Relaxed structures: P21/c Sr2B2O5(001) on P2/c GdTaO4(001)

2 cells of Sr2B2O5(001) on 3 of GdTaO4(001), with [010] along [010]; the film is strained by +2.4% and −0.1% in the plane and −0.4% along its normal. The learned potential PET-MAD placed the film on the substrate, for up to three pairs of terminations. DFT then relaxed up to 6 Å on each side of the interface, with the rest of the substrate held and the rest of the film rigid, and the same atoms of each slab alone.

The interface (32 B, 21 Gd, 164 O, 32 Sr and 21 Ta atoms), relaxed in r2SCAN+rVV10:
270
Lattice="0 5.4617 0 -15.4229 0 0 0 0 56" pbc="T T F"
O -15.173 2.74 7.538
O -10.032 2.74 7.538
O -4.891 2.74 7.538
O -12.047 5.14 7.721
O -6.906 5.14 7.721
O -1.765 5.14 7.721
Gd -13.541 1.294 8.638
Gd -8.4 1.294 8.638
Gd -3.26 1.294 8.638
Ta -10.941 3.945 8.585
Ta -5.8 3.945 8.585
Ta -0.659 3.945 8.585
O -14.756 5.08 9.335
O -9.615 5.08 9.335
O -4.474 5.08 9.335
O -12.261 2.975 9.675
O -7.12 2.975 9.675
O -1.979 2.975 9.675
O -14.933 2.45 10.141
O -9.792 2.45 10.141
O -4.651 2.45 10.141
O -12.327 0.409 10.405
O -7.186 0.409 10.405
O -2.045 0.409 10.405
Ta -11.141 1.624 11.23
Ta -6 1.624 11.23
Ta -0.859 1.624 11.23
Gd -13.729 4.163 11.22
Gd -8.588 4.163 11.22
Gd -3.448 4.163 11.22
O -15.132 0.396 12.028
O -9.991 0.396 12.028
O -4.85 0.396 12.028
O -12.494 2.407 12.444
O -7.353 2.407 12.444
O -2.212 2.407 12.444
O -15.253 3.023 12.648
O -10.112 3.023 12.648
O -4.971 3.023 12.648
O -12.641 5.005 13.07
O -7.5 5.005 13.07
O -2.359 5.005 13.07
Gd -14.03 1.283 13.853
Gd -8.889 1.283 13.853
Gd -3.748 1.283 13.853
Ta -11.46 3.785 13.853
Ta -6.319 3.785 13.853
Ta -1.178 3.785 13.853
O -15.419 5.005 14.635
O -10.278 5.005 14.635
O -5.137 5.005 14.635
O -12.794 3.068 15.131
O -7.653 3.068 15.131
O -2.512 3.068 15.131
O -10.435 2.394 15.22
O -5.294 2.394 15.22
O -0.153 2.394 15.22
O -12.951 0.457 15.715
O -7.81 0.457 15.715
O -2.669 0.457 15.715
Ta -11.769 1.676 16.498
Ta -6.628 1.676 16.498
Ta -1.487 1.676 16.498
Gd -14.34 4.179 16.498
Gd -9.199 4.179 16.498
Gd -4.058 4.179 16.498
O -10.588 0.457 17.28
O -5.447 0.457 17.28
O -0.306 0.457 17.28
O -13.103 2.394 17.776
O -7.962 2.394 17.776
O -2.821 2.394 17.776
O -10.745 3.068 17.865
O -5.604 3.068 17.865
O -0.463 3.068 17.865
O -13.26 5.005 18.36
O -8.119 5.005 18.36
O -2.978 5.005 18.36
Gd -14.649 1.283 19.143
Gd -9.508 1.283 19.143
Gd -4.367 1.283 19.143
Ta -12.079 3.785 19.143
Ta -6.938 3.785 19.143
Ta -1.797 3.785 19.143
O -10.897 5.005 19.925
O -5.756 5.005 19.925
O -0.615 5.005 19.925
O -13.408 3.046 20.373
O -8.267 3.033 20.351
O -3.124 3.053 20.351
O -11.036 2.382 20.571
O -5.887 2.384 20.585
O -0.747 2.369 20.603
O -13.56 0.444 21.001
O -8.375 0.425 20.966
O -3.269 0.461 20.979
Ta -12.382 1.637 21.806
Ta -7.209 1.607 21.797
Ta -2.051 1.595 21.837
Gd -14.951 4.171 21.819
Gd -9.783 4.171 21.764
Gd -4.609 4.202 21.777
O -1.097 0.214 22.687
O -11.327 0.317 22.67
O -6.173 0.326 22.753
O -8.465 2.543 22.887
O -3.339 2.572 22.886
O -13.615 2.56 22.951
O -0.888 2.892 23.342
O -11.149 2.977 23.267
O -6.002 2.986 23.292
O -8.718 5.205 23.603
O -3.572 5.263 23.645
O -13.929 5.188 23.678
Ta -12.483 4.098 24.199
Ta -7.32 4.083 24.232
Ta -2.196 4.07 24.241
Gd -9.886 1.372 24.506
Gd -4.753 1.46 24.524
Gd -14.963 1.412 24.84
O -1.084 5.045 25.338
O -11.383 5.131 25.254
O -8.232 3.044 25.43
O -3.313 3.171 25.384
O -13.204 3.067 25.545
O -6.298 5.002 25.469
O -0.853 2.077 26.507
O -9.444 0.887 26.64
O -4.814 1.427 26.782
O -13.886 0.616 26.86
Sr -4.22 4.282 27.37
Sr -0.119 4.304 27.439
Sr -11.896 4.184 27.475
Sr -7.939 4.392 27.509
B -1.524 1.972 27.678
B -13.413 1.449 27.831
B -9.549 1.524 27.823
B -5.542 1.694 27.891
O -9.813 2.834 28.057
O -6.123 2.885 28.175
O -2.241 3.013 28.163
O -13.861 2.652 28.265
O -1.342 0.793 28.499
O -12.235 0.95 28.497
O -5.637 0.631 28.842
O -9.309 0.598 28.904
B -0.759 0.574 29.791
B -4.71 0.417 29.934
B -12.079 0.553 29.863
B -8.516 0.545 30.067
O -4.317 4.596 30.053
O -12.071 4.667 30.052
O -0.402 4.75 30.087
O -8.112 4.76 30.435
Sr -2.461 3.147 30.544
Sr -10.152 3.207 30.535
O -4.329 1.446 30.732
O -0.573 1.589 30.677
Sr -13.956 3.129 30.732
Sr -6.251 3.107 30.742
O -11.952 1.49 30.833
O -8.273 1.657 30.795
O -10.246 4.105 32.782
O -2.534 4.105 32.782
Sr -8.052 0.388 32.884
Sr -0.341 0.388 32.884
O -13.733 4.414 33.043
O -6.021 4.414 33.043
O -13.94 2.048 33.093
O -6.228 2.048 33.093
Sr -11.861 0.59 33.212
Sr -4.149 0.59 33.212
B -13.531 3.223 33.651
B -5.82 3.223 33.651
B -9.682 3.346 33.766
B -1.971 3.346 33.766
O -9.758 1.994 33.899
O -2.047 1.994 33.899
O -8.914 4.152 34.678
O -1.203 4.152 34.678
O -12.791 3.052 34.85
O -5.079 3.052 34.85
O -11.952 5.21 35.632
O -4.24 5.21 35.632
B -12.026 3.858 35.766
B -4.315 3.858 35.766
B -8.175 3.979 35.877
B -0.463 3.979 35.877
Sr -9.846 1.148 36.318
Sr -2.135 1.148 36.318
O -7.769 5.153 36.438
O -0.058 5.153 36.438
O -7.971 2.787 36.484
O -0.26 2.787 36.484
Sr -13.655 1.356 36.648
Sr -5.944 1.356 36.648
O -11.464 3.097 36.748
O -3.753 3.097 36.748
O -9.846 0.36 38.655
O -2.135 0.36 38.655
Sr -7.722 4.09 38.761
Sr -0.01 4.09 38.761
O -13.33 0.073 38.881
O -5.619 0.073 38.881
O -13.656 2.43 39.002
O -5.945 2.43 39.002
Sr -11.514 3.879 39.085
Sr -3.802 3.879 39.085
B -13.197 1.256 39.527
B -5.485 1.256 39.527
B -9.323 1.125 39.651
B -1.612 1.125 39.651
O -9.467 2.47 39.797
O -1.756 2.47 39.797
O -8.52 0.338 40.552
O -0.809 0.338 40.552
O -12.472 1.406 40.736
O -4.76 1.406 40.736
O -11.533 4.732 41.49
O -3.822 4.732 41.49
B -11.671 0.616 41.638
B -3.96 0.616 41.638
B -7.8 0.485 41.764
B -0.089 0.485 41.764
Sr -9.486 3.319 42.207
Sr -1.775 3.319 42.207
O -15.055 4.771 42.288
O -7.343 4.771 42.288
O -15.379 1.667 42.411
O -7.667 1.667 42.411
Sr -13.281 3.111 42.526
Sr -5.569 3.111 42.526
O -11.148 1.377 42.635
O -3.436 1.377 42.635
O -9.53 4.143 44.509
O -1.819 4.143 44.509
Sr -15.078 0.393 44.645
Sr -7.366 0.393 44.645
O -13.026 4.42 44.764
O -5.315 4.42 44.764
O -13.269 2.048 44.889
O -5.557 2.048 44.889
Sr -11.152 0.578 44.958
Sr -3.441 0.578 44.958
B -12.823 3.238 45.391
B -5.112 3.238 45.391
B -9.008 3.404 45.529
B -1.296 3.404 45.529
O -9.097 2.045 45.65
O -1.385 2.045 45.65
O -12.033 3.1 46.549
O -4.322 3.1 46.549
O -8.302 4.224 46.464
O -0.591 4.224 46.464
O -11.179 5.211 47.445
O -3.468 5.211 47.445
B -11.291 3.851 47.559
B -3.58 3.851 47.559
B -15.151 4.066 47.624
B -7.439 4.066 47.624
Sr -9.082 1.274 47.991
Sr -1.371 1.274 47.991
O -14.898 2.836 48.102
O -7.186 2.836 48.102
O -14.727 5.268 48.088
O -7.016 5.268 48.088
Sr -12.943 1.43 48.178
Sr -5.231 1.43 48.178
O -10.84 3.015 48.513
O -3.128 3.015 48.513

The strained slab of P21/c Sr2B2O5(001) alone (32 B, 80 O and 32 Sr atoms), relaxed in r2SCAN+rVV10:
144
Lattice="0 5.4617 0 -15.4229 0 0 0 0 35.84" pbc="T T F"
O -10.48 0.289 7.109
O -2.768 0.289 7.109
O -14.132 0.105 7.518
O -6.421 0.105 7.518
Sr -8.373 4.157 7.468
Sr -0.662 4.157 7.467
O -14.3 2.539 7.557
O -6.589 2.538 7.557
Sr -12.237 4.008 7.632
Sr -4.526 4.007 7.632
B -13.879 1.33 8.013
B -6.167 1.33 8.013
B -10.03 1.126 8.066
B -2.318 1.126 8.066
O -10.14 2.487 8.182
O -2.429 2.486 8.182
O -9.303 0.371 9.084
O -1.592 0.371 9.084
O -13.02 1.475 9.172
O -5.308 1.476 9.172
O -12.241 4.751 9.978
O -4.529 4.751 9.978
B -12.315 0.651 10.102
B -4.604 0.651 10.102
B -8.506 0.5 10.237
B -0.794 0.5 10.237
Sr -10.178 3.289 10.672
Sr -2.466 3.289 10.672
O -8.06 4.764 10.729
O -0.349 4.765 10.73
O -8.293 1.679 10.869
O -0.581 1.679 10.869
Sr -13.962 3.114 10.98
Sr -6.251 3.114 10.98
O -11.779 1.386 11.117
O -4.068 1.386 11.117
O -10.229 4.093 12.996
O -2.518 4.093 12.996
Sr -8.036 0.376 13.098
Sr -0.324 0.376 13.098
O -13.923 2.037 13.307
O -6.212 2.037 13.307
O -13.717 4.403 13.257
O -6.005 4.403 13.257
Sr -11.845 0.579 13.426
Sr -4.133 0.579 13.426
B -13.515 3.211 13.865
B -5.803 3.211 13.865
B -9.666 3.335 13.98
B -1.954 3.335 13.98
O -9.742 1.983 14.113
O -2.03 1.983 14.113
O -8.898 4.141 14.891
O -1.186 4.141 14.891
O -12.774 3.04 15.064
O -5.063 3.04 15.064
O -11.935 5.198 15.846
O -4.224 5.198 15.846
B -12.01 3.846 15.979
B -4.298 3.846 15.979
B -8.159 3.968 16.091
B -0.447 3.968 16.091
Sr -9.83 1.136 16.532
Sr -2.118 1.136 16.532
O -7.955 2.775 16.698
O -0.243 2.775 16.698
O -7.753 5.142 16.652
O -0.042 5.142 16.652
Sr -13.639 1.344 16.861
Sr -5.927 1.344 16.861
O -11.448 3.085 16.962
O -3.736 3.085 16.962
O -9.83 0.348 18.869
O -2.118 0.348 18.869
Sr -15.417 4.078 18.975
Sr -7.705 4.078 18.975
O -13.314 0.062 19.095
O -5.603 0.062 19.095
O -13.64 2.418 19.216
O -5.928 2.418 19.216
Sr -11.497 3.868 19.299
Sr -3.786 3.868 19.299
B -13.181 1.244 19.74
B -5.469 1.244 19.74
B -9.307 1.113 19.865
B -1.596 1.113 19.865
O -9.451 2.459 20.011
O -1.739 2.459 20.011
O -8.504 0.326 20.765
O -0.792 0.326 20.765
O -12.455 1.395 20.95
O -4.744 1.395 20.95
O -11.517 4.721 21.704
O -3.805 4.721 21.704
B -11.655 0.604 21.851
B -3.944 0.604 21.851
B -7.784 0.473 21.978
B -0.072 0.473 21.978
Sr -9.47 3.308 22.421
Sr -1.758 3.308 22.421
O -15.039 4.76 22.502
O -7.327 4.76 22.502
O -15.362 1.656 22.625
O -7.651 1.656 22.625
Sr -13.265 3.099 22.739
Sr -5.553 3.099 22.739
O -11.132 1.366 22.849
O -3.42 1.366 22.849
O -9.514 4.132 24.723
O -1.802 4.132 24.723
Sr -15.061 0.381 24.858
Sr -7.35 0.381 24.858
O -13.01 4.408 24.978
O -5.298 4.408 24.978
O -13.252 2.037 25.103
O -5.541 2.037 25.103
Sr -11.136 0.566 25.172
Sr -3.424 0.566 25.172
B -12.807 3.226 25.605
B -5.095 3.226 25.605
B -8.991 3.392 25.743
B -1.28 3.392 25.743
O -9.08 2.033 25.864
O -1.369 2.033 25.864
O -8.286 4.213 26.678
O -0.574 4.213 26.678
O -12.017 3.088 26.762
O -4.306 3.088 26.762
O -11.163 5.2 27.659
O -3.451 5.2 27.659
B -11.275 3.84 27.773
B -3.564 3.84 27.773
B -15.134 4.054 27.838
B -7.423 4.054 27.838
Sr -9.066 1.262 28.205
Sr -1.354 1.262 28.205
O -14.881 2.825 28.316
O -7.17 2.825 28.316
O -14.711 5.256 28.302
O -7 5.256 28.302
Sr -12.927 1.419 28.392
Sr -5.215 1.419 28.392
O -10.823 3.004 28.726
O -3.112 3.004 28.726
